Relaxed structures: I4/mmm ZrH2(101) on P63/mmc BN(0001)

8 cells of ZrH2(101) on 15 of BN(0001), with [11-1] along [5-4-10]; the film is strained by +3.2% and −0.8% in the plane and −1.1% along its normal. The learned potential PET-MAD placed the film on the substrate, for up to three pairs of terminations. DFT then relaxed up to 6 Å on each side of the interface, with the rest of the substrate held and the rest of the film rigid, and the same atoms of each slab alone.

The interface (90 B, 64 H, 90 N and 32 Zr atoms), relaxed in r2SCAN+rVV10:
276
Lattice="-1.2511 6.5011 0 -12.5114 0 0 0 0 43.2" pbc="T T F"
N -11.244 0.723 6.908
N -8.742 0.723 6.908
N -6.239 0.723 6.908
N -3.737 0.723 6.908
N -1.235 0.723 6.908
B -12.495 1.445 6.909
B -9.992 1.445 6.909
B -7.49 1.445 6.909
B -4.988 1.445 6.909
B -2.486 1.445 6.909
N -12.495 2.89 6.908
N -9.993 2.89 6.908
N -7.49 2.89 6.908
N -4.988 2.89 6.908
N -2.486 2.89 6.908
B -11.244 3.612 6.909
B -8.741 3.612 6.909
B -6.239 3.612 6.909
B -3.737 3.612 6.909
B -1.234 3.612 6.909
N -11.244 5.057 6.908
N -8.742 5.057 6.908
N -6.239 5.057 6.908
N -3.737 5.057 6.908
N -1.235 5.057 6.908
B -12.495 5.779 6.909
B -9.992 5.779 6.909
B -7.49 5.779 6.909
B -4.988 5.779 6.909
B -2.486 5.779 6.909
B -11.27 0.713 10.232
B -8.768 0.713 10.232
B -6.265 0.713 10.232
B -3.763 0.713 10.232
B -1.261 0.713 10.232
N -12.521 1.436 10.232
N -10.019 1.436 10.232
N -7.517 1.436 10.232
N -5.014 1.436 10.232
N -2.512 1.436 10.232
B -12.521 2.88 10.232
B -10.019 2.88 10.232
B -7.516 2.88 10.232
B -5.014 2.88 10.232
B -2.512 2.88 10.232
N -11.27 3.603 10.232
N -8.768 3.603 10.232
N -6.266 3.603 10.232
N -3.763 3.603 10.232
N -1.261 3.603 10.232
B -11.27 5.047 10.232
B -8.768 5.047 10.232
B -6.265 5.047 10.232
B -3.763 5.047 10.232
B -1.261 5.047 10.232
N -12.521 5.77 10.232
N -10.019 5.77 10.232
N -7.517 5.77 10.232
N -5.014 5.77 10.232
N -2.512 5.77 10.232
N -11.26 0.722 13.6
N -8.758 0.722 13.6
N -6.256 0.722 13.6
N -3.753 0.722 13.6
N -1.251 0.722 13.6
B -12.511 1.445 13.6
B -10.009 1.445 13.6
B -7.507 1.445 13.6
B -5.005 1.445 13.6
B -2.502 1.445 13.6
N -12.511 2.889 13.6
N -10.009 2.889 13.6
N -7.507 2.889 13.6
N -5.005 2.889 13.6
N -2.502 2.889 13.6
B -11.26 3.612 13.6
B -8.758 3.612 13.6
B -6.256 3.612 13.6
B -3.753 3.612 13.6
B -1.251 3.612 13.6
N -11.26 5.056 13.6
N -8.758 5.056 13.6
N -6.256 5.056 13.6
N -3.753 5.056 13.6
N -1.251 5.056 13.6
B -12.511 5.779 13.6
B -10.009 5.779 13.6
B -7.507 5.779 13.6
B -5.005 5.779 13.6
B -2.502 5.779 13.6
B -11.26 0.722 16.836
B -8.758 0.722 16.836
B -6.256 0.722 16.836
B -3.753 0.722 16.836
B -1.251 0.722 16.836
N -12.511 1.445 16.836
N -10.009 1.445 16.836
N -7.507 1.445 16.836
N -5.005 1.445 16.836
N -2.502 1.445 16.836
B -12.511 2.889 16.836
B -10.009 2.889 16.836
B -7.507 2.889 16.836
B -5.005 2.889 16.836
B -2.502 2.889 16.836
N -11.26 3.612 16.836
N -8.758 3.612 16.836
N -6.256 3.612 16.836
N -3.753 3.612 16.836
N -1.251 3.612 16.836
B -11.26 5.056 16.836
B -8.758 5.056 16.836
B -6.256 5.056 16.836
B -3.753 5.056 16.836
B -1.251 5.056 16.836
N -12.511 5.779 16.836
N -10.009 5.779 16.836
N -7.507 5.779 16.836
N -5.005 5.779 16.836
N -2.502 5.779 16.836
N -11.239 0.717 20.151
N -8.737 0.717 20.154
N -6.234 0.717 20.155
N -3.732 0.717 20.155
N -1.23 0.717 20.153
B -12.49 1.44 20.152
B -9.988 1.44 20.152
B -7.485 1.44 20.154
B -4.983 1.439 20.155
B -2.481 1.439 20.154
N -12.49 2.884 20.152
N -9.988 2.884 20.152
N -7.486 2.884 20.153
N -4.983 2.884 20.155
N -2.481 2.884 20.155
B -11.239 3.607 20.152
B -8.737 3.607 20.154
B -6.234 3.606 20.155
B -3.732 3.606 20.154
B -1.23 3.607 20.153
N -11.239 5.052 20.152
N -8.737 5.051 20.154
N -6.234 5.051 20.154
N -3.732 5.051 20.154
N -1.23 5.051 20.153
B -12.49 5.774 20.153
B -9.988 5.774 20.153
B -7.486 5.773 20.154
B -4.983 5.773 20.154
B -2.481 5.773 20.154
B -11.231 0.708 23.449
B -1.222 0.707 23.444
N -12.482 1.429 23.433
B -9.98 2.876 23.447
N -11.232 3.597 23.441
N -8.73 3.597 23.441
N -6.227 3.598 23.442
N -12.484 5.765 23.446
N -4.975 5.765 23.442
N -2.472 5.764 23.436
B -8.728 0.709 23.495
B -6.226 0.706 23.473
B -3.727 0.707 23.456
N -9.979 1.431 23.468
N -7.477 1.43 23.478
N -4.977 1.43 23.46
N -2.475 1.429 23.47
B -12.481 2.873 23.452
B -7.478 2.875 23.454
B -4.978 2.875 23.476
B -2.473 2.873 23.497
N -3.725 3.598 23.511
N -1.221 3.595 23.485
B -11.234 5.041 23.47
B -8.729 5.04 23.48
B -6.225 5.041 23.451
B -3.723 5.045 23.465
B -1.223 5.042 23.456
N -9.982 5.763 23.514
N -7.478 5.762 23.474
H -5.148 0.216 26.457
H -8.435 1.026 26.457
H -11.717 1.84 26.46
H -2.489 2.652 26.456
H -5.773 3.465 26.46
H -9.058 4.278 26.456
H -12.343 5.089 26.461
H -3.116 5.902 26.461
Zr -3.202 0.778 27.286
Zr -6.493 1.592 27.284
Zr -9.776 2.401 27.284
Zr -13.061 3.217 27.282
Zr -3.832 4.025 27.283
Zr -7.115 4.842 27.285
Zr -10.395 5.651 27.283
Zr -13.681 6.464 27.297
H -10.534 0.569 27.883
H -1.309 1.384 27.883
H -4.595 2.194 27.88
H -7.881 3.009 27.881
H -11.164 3.82 27.879
H -1.938 4.632 27.883
H -5.219 5.447 27.881
H -8.504 6.26 27.88
H -0.131 0.133 29.293
H -3.416 0.945 29.285
H -6.7 1.758 29.284
H -9.984 2.57 29.284
H -0.757 3.383 29.283
H -4.041 4.196 29.284
H -7.324 5.009 29.285
H -10.609 5.821 29.284
Zr -10.753 0.744 29.996
Zr -1.528 1.557 29.993
Zr -4.813 2.37 29.992
Zr -8.097 3.183 29.992
Zr -11.382 3.996 29.991
Zr -2.154 4.807 29.994
Zr -5.437 5.62 29.993
Zr -8.722 6.433 29.992
H -5.574 0.533 30.647
H -8.856 1.347 30.647
H -12.142 2.159 30.647
H -2.916 2.971 30.647
H -6.199 3.784 30.647
H -9.484 4.597 30.647
H -12.768 5.409 30.648
H -3.54 6.222 30.648
H -7.737 0.124 32.031
H -11.021 0.937 32.031
H -1.794 1.75 32.031
H -5.078 2.562 32.031
H -8.362 3.375 32.031
H -11.646 4.187 32.031
H -2.419 5 32.031
H -5.703 5.813 32.031
Zr -5.827 0.72 32.688
Zr -9.111 1.533 32.688
Zr -12.395 2.345 32.688
Zr -3.168 3.158 32.688
Zr -6.452 3.971 32.688
Zr -9.737 4.783 32.688
Zr -13.021 5.596 32.688
Zr -3.794 6.409 32.688
H -0.651 0.509 33.414
H -3.935 1.321 33.414
H -7.219 2.134 33.414
H -10.504 2.946 33.414
H -1.276 3.759 33.414
H -4.561 4.572 33.414
H -7.845 5.384 33.414
H -11.129 6.197 33.414
H -2.791 0.06 34.81
H -6.076 0.873 34.81
H -9.36 1.685 34.81
H -12.644 2.498 34.81
H -3.417 3.311 34.81
H -6.701 4.123 34.81
H -9.985 4.936 34.81
H -13.27 5.749 34.81
Zr -0.901 0.664 35.423
Zr -4.185 1.477 35.423
Zr -7.469 2.29 35.423
Zr -10.754 3.102 35.423
Zr -1.527 3.915 35.423
Zr -4.811 4.728 35.423
Zr -8.095 5.54 35.423
Zr -11.379 6.353 35.423
H -8.179 0.414 36.271
H -11.463 1.227 36.271
H -2.236 2.04 36.271
H -5.52 2.852 36.271
H -8.805 3.665 36.271
H -12.089 4.477 36.271
H -2.862 5.29 36.271
H -6.146 6.103 36.271

The strained slab of I4/mmm ZrH2(101) alone (64 H and 32 Zr atoms), relaxed in r2SCAN+rVV10:
96
Lattice="-1.2511 6.5011 0 -12.5114 0 0 0 0 23.04" pbc="T T F"
H -5.098 0.185 6.61
H -8.382 0.998 6.61
H -11.666 1.81 6.61
H -2.439 2.623 6.61
H -5.724 3.436 6.61
H -9.008 4.248 6.61
H -12.292 5.061 6.61
H -3.065 5.874 6.61
Zr -3.154 0.745 7.454
Zr -6.438 1.558 7.453
Zr -9.722 2.37 7.454
Zr -13.006 3.183 7.454
Zr -3.779 3.996 7.454
Zr -7.063 4.809 7.454
Zr -10.347 5.621 7.454
Zr -13.632 6.433 7.454
H -10.486 0.538 8.047
H -1.258 1.35 8.047
H -4.543 2.163 8.047
H -7.827 2.976 8.047
H -11.111 3.788 8.047
H -1.884 4.601 8.047
H -5.168 5.414 8.047
H -8.452 6.226 8.047
H -0.084 0.081 9.454
H -3.369 0.894 9.454
H -6.653 1.707 9.454
H -9.937 2.519 9.454
H -0.71 3.332 9.454
H -3.994 4.145 9.454
H -7.278 4.957 9.454
H -10.563 5.77 9.454
Zr -10.709 0.689 10.163
Zr -1.482 1.501 10.163
Zr -4.766 2.314 10.163
Zr -8.05 3.127 10.163
Zr -11.334 3.939 10.163
Zr -2.107 4.752 10.163
Zr -5.391 5.565 10.163
Zr -8.676 6.377 10.163
H -5.527 0.474 10.819
H -8.811 1.287 10.819
H -12.095 2.1 10.819
H -2.868 2.912 10.819
H -6.152 3.725 10.819
H -9.437 4.538 10.819
H -12.721 5.35 10.819
H -3.494 6.163 10.819
H -7.688 0.03 12.205
H -10.972 0.843 12.205
H -1.745 1.655 12.205
H -5.029 2.468 12.205
H -8.313 3.281 12.205
H -11.597 4.093 12.205
H -2.37 4.906 12.205
H -5.654 5.718 12.205
Zr -5.778 0.626 12.862
Zr -9.062 1.438 12.862
Zr -12.346 2.251 12.862
Zr -3.119 3.064 12.862
Zr -6.403 3.876 12.862
Zr -9.688 4.689 12.862
Zr -12.972 5.502 12.862
Zr -3.745 6.314 12.862
H -0.602 0.414 13.589
H -3.886 1.227 13.589
H -7.17 2.039 13.589
H -10.455 2.852 13.589
H -1.228 3.665 13.589
H -4.512 4.477 13.589
H -7.796 5.29 13.589
H -11.08 6.103 13.589
H -6.027 0.779 14.984
H -9.311 1.591 14.984
H -12.595 2.404 14.984
H -3.368 3.216 14.984
H -6.652 4.029 14.984
H -9.936 4.842 14.984
H -13.221 5.654 14.984
H -3.994 6.467 14.984
Zr -0.852 0.57 15.598
Zr -4.136 1.383 15.598
Zr -7.42 2.195 15.598
Zr -10.705 3.008 15.598
Zr -1.478 3.821 15.598
Zr -4.762 4.633 15.598
Zr -8.046 5.446 15.598
Zr -11.33 6.258 15.598
H -8.13 0.32 16.445
H -11.414 1.133 16.445
H -2.187 1.945 16.445
H -5.471 2.758 16.445
H -8.756 3.571 16.445
H -12.04 4.383 16.445
H -2.813 5.196 16.445
H -6.097 6.008 16.445
